Relaxed structures from a DFT study of B on C's site next to a vacancy of C in C (Fd-3m)

They can include metastable forms, forms that only their symmetry keeps from distorting, and reference structures, such as a clean host or a free molecule. Many lattices were held, and may come from another functional. Learned potentials proposed many of the starting structures, and made any amorphous part.

A supercell with the defect (1 B and 214 C atoms, charge -1, net moment 2 μB), relaxed in HSE06:
215
Lattice="0 0 10.6793 0 -10.6793 0 10.6793 0 0" pbc="T T T"
C 0.446 -10.234 0.446
C 7.565 -10.242 0.447
C 2.226 -8.453 0.446
C 9.339 -8.457 0.442
C 0.442 -6.674 0.444
C 3.997 -6.673 0.448
C 7.546 -6.693 0.431
C 2.218 -4.889 0.445
C 5.782 -4.9 0.442
C 9.343 -4.896 0.442
C 0.445 -3.115 0.445
C 4.005 -3.114 0.446
C 7.565 -3.118 0.444
C 2.226 -1.334 0.448
C 5.786 -1.334 0.446
C 9.35 -1.341 0.445
C 4.005 -10.234 0.494
C 10.232 -9.346 1.334
C 1.333 -7.565 1.334
C 8.441 -7.574 1.325
C 3.104 -5.775 1.334
C 6.665 -5.798 1.325
C 10.23 -5.788 1.333
C 1.331 -4.003 1.335
C 4.894 -4.007 1.334
C 8.452 -4.01 1.333
C 3.115 -2.226 1.338
C 6.675 -2.228 1.334
C 10.236 -2.229 1.335
C 8.464 -0.456 1.333
C 1.334 -0.445 1.338
C 6.717 -9.424 1.377
C 3.106 -9.348 1.35
C 4.815 -7.521 1.378
C 4.892 -0.454 1.351
C 2.218 -10.232 2.234
C 5.787 -10.242 2.226
C 9.345 -10.238 2.224
C 0.442 -8.455 2.225
C 3.997 -8.451 2.226
C 7.546 -8.468 2.207
C 2.22 -6.674 2.226
C 5.771 -6.692 2.207
C 9.335 -6.681 2.219
C 0.441 -4.896 2.224
C 4.001 -4.894 2.224
C 7.558 -4.904 2.219
C 2.223 -3.115 2.226
C 5.784 -3.118 2.225
C 9.343 -3.119 2.224
C 0.445 -1.336 2.226
C 4.007 -1.342 2.234
C 7.566 -1.34 2.226
C 1.329 -9.346 3.12
C 4.895 -9.345 3.11
C 8.455 -9.348 3.115
C 3.104 -7.566 3.124
C 6.665 -7.574 3.101
C 10.23 -7.567 3.111
C 1.331 -5.785 3.114
C 4.892 -5.784 3.115
C 8.449 -5.79 3.109
C 3.113 -4.005 3.116
C 6.673 -4.01 3.111
C 10.232 -4.007 3.113
C 1.335 -2.225 3.116
C 4.894 -2.231 3.12
C 8.454 -2.229 3.114
C 6.674 -0.457 3.124
C 3.114 -0.446 3.118
C 10.235 -0.447 3.116
C 0.443 -10.235 4.007
C 4.006 -10.234 4.005
C 7.564 -10.238 4.005
C 2.218 -8.454 4.01
C 5.782 -8.457 3.999
C 9.343 -8.457 4.003
C 0.441 -6.675 4.003
C 4.001 -6.675 4.005
C 7.558 -6.681 3.995
C 2.223 -4.895 4.004
C 5.782 -4.896 4.003
C 9.341 -4.898 4.001
C 0.444 -3.116 4.005
C 4.004 -3.116 4.007
C 7.564 -3.119 4.003
C 2.225 -1.335 4.008
C 5.785 -1.341 4.01
C 9.344 -1.337 4.004
C 3.115 -9.344 4.896
C 6.674 -9.346 4.892
C 10.235 -9.345 4.894
C 1.331 -7.564 4.896
C 4.894 -7.566 4.892
C 8.452 -7.567 4.889
C 3.113 -5.784 4.894
C 6.673 -5.788 4.889
C 10.232 -5.786 4.892
C 1.334 -4.005 4.894
C 4.894 -4.005 4.895
C 8.454 -4.007 4.892
C 3.115 -2.224 4.897
C 6.675 -2.229 4.896
C 10.235 -2.226 4.895
C 1.336 -0.445 4.897
C 4.895 -0.445 4.896
C 8.456 -0.447 4.894
C 2.227 -10.233 5.788
C 5.786 -10.234 5.785
C 9.347 -10.235 5.783
C 0.445 -8.454 5.784
C 4.005 -8.453 5.785
C 7.565 -8.455 5.781
C 2.223 -6.673 5.784
C 5.784 -6.674 5.781
C 9.343 -6.675 5.781
C 0.444 -4.894 5.783
C 4.004 -4.892 5.783
C 7.564 -4.896 5.781
C 2.225 -3.113 5.786
C 5.785 -3.115 5.784
C 9.345 -3.116 5.784
C 0.447 -1.334 5.786
C 4.006 -1.333 5.788
C 7.566 -1.336 5.784
C 1.337 -9.342 6.675
C 4.898 -9.342 6.676
C 8.46 -9.346 6.668
C 3.115 -7.561 6.673
C 6.675 -7.565 6.672
C 10.236 -7.564 6.67
C 1.335 -5.783 6.674
C 4.894 -5.779 6.668
C 8.454 -5.785 6.67
C 3.115 -4.002 6.675
C 6.675 -4.003 6.67
C 10.235 -4.005 6.673
C 1.337 -2.223 6.676
C 4.897 -2.224 6.675
C 8.456 -2.225 6.674
C 3.119 -0.441 6.68
C 6.678 -0.445 6.673
C 10.237 -0.445 6.675
C 0.449 -10.233 7.567
C 4.012 -10.227 7.573
C 7.574 -10.232 7.557
C 2.226 -8.451 7.566
C 5.786 -8.453 7.566
C 9.35 -8.454 7.558
C 0.445 -6.673 7.563
C 4.007 -6.665 7.557
C 7.566 -6.673 7.56
C 2.225 -4.891 7.564
C 5.785 -4.889 7.558
C 9.344 -4.895 7.562
C 0.447 -3.113 7.565
C 4.006 -3.111 7.567
C 7.566 -3.115 7.563
C 2.229 -1.331 7.568
C 5.788 -1.334 7.565
C 9.348 -1.335 7.564
C 6.691 -9.348 8.445
C 8.464 -7.566 8.443
C 4.892 -7.548 8.445
C 6.674 -5.775 8.443
C 3.122 -9.331 8.461
C 10.236 -9.344 8.454
C 1.334 -7.561 8.454
C 3.114 -5.781 8.453
C 10.235 -5.784 8.452
C 1.336 -4.002 8.454
C 4.895 -4.003 8.454
C 8.456 -4.005 8.452
C 3.119 -2.219 8.458
C 6.678 -2.226 8.454
C 10.237 -2.224 8.454
C 1.341 -0.441 8.458
C 4.908 -0.439 8.46
C 8.459 -0.446 8.453
C 5.835 -10.234 9.344
C 9.344 -10.234 9.345
C 0.446 -8.454 9.345
C 7.565 -8.452 9.336
C 4.005 -8.404 9.344
C 2.217 -6.665 9.346
C 5.787 -6.674 9.336
C 9.345 -6.675 9.341
C 0.443 -4.892 9.344
C 4.005 -4.895 9.345
C 7.564 -4.894 9.341
C 2.227 -3.111 9.346
C 5.786 -3.114 9.345
C 9.348 -3.116 9.344
C 0.449 -1.333 9.346
C 7.574 -1.342 9.346
C 2.234 -10.227 9.351
C 4.012 -1.326 9.351
C 1.337 -9.342 10.236
B 4.891 -9.349 10.229
C 8.45 -9.345 10.234
C 10.232 -7.566 10.233
C 3.106 -7.549 10.231
C 6.717 -7.522 10.154
C 1.329 -5.779 10.233
C 4.895 -5.789 10.234
C 8.455 -5.785 10.231
C 3.115 -4.003 10.235
C 6.674 -4.007 10.233
C 10.235 -4.005 10.233
C 1.337 -2.224 10.236
C 4.898 -2.223 10.236
C 8.46 -2.231 10.233
C 6.691 -0.454 10.231
C 3.122 -0.438 10.247
C 10.236 -0.445 10.235
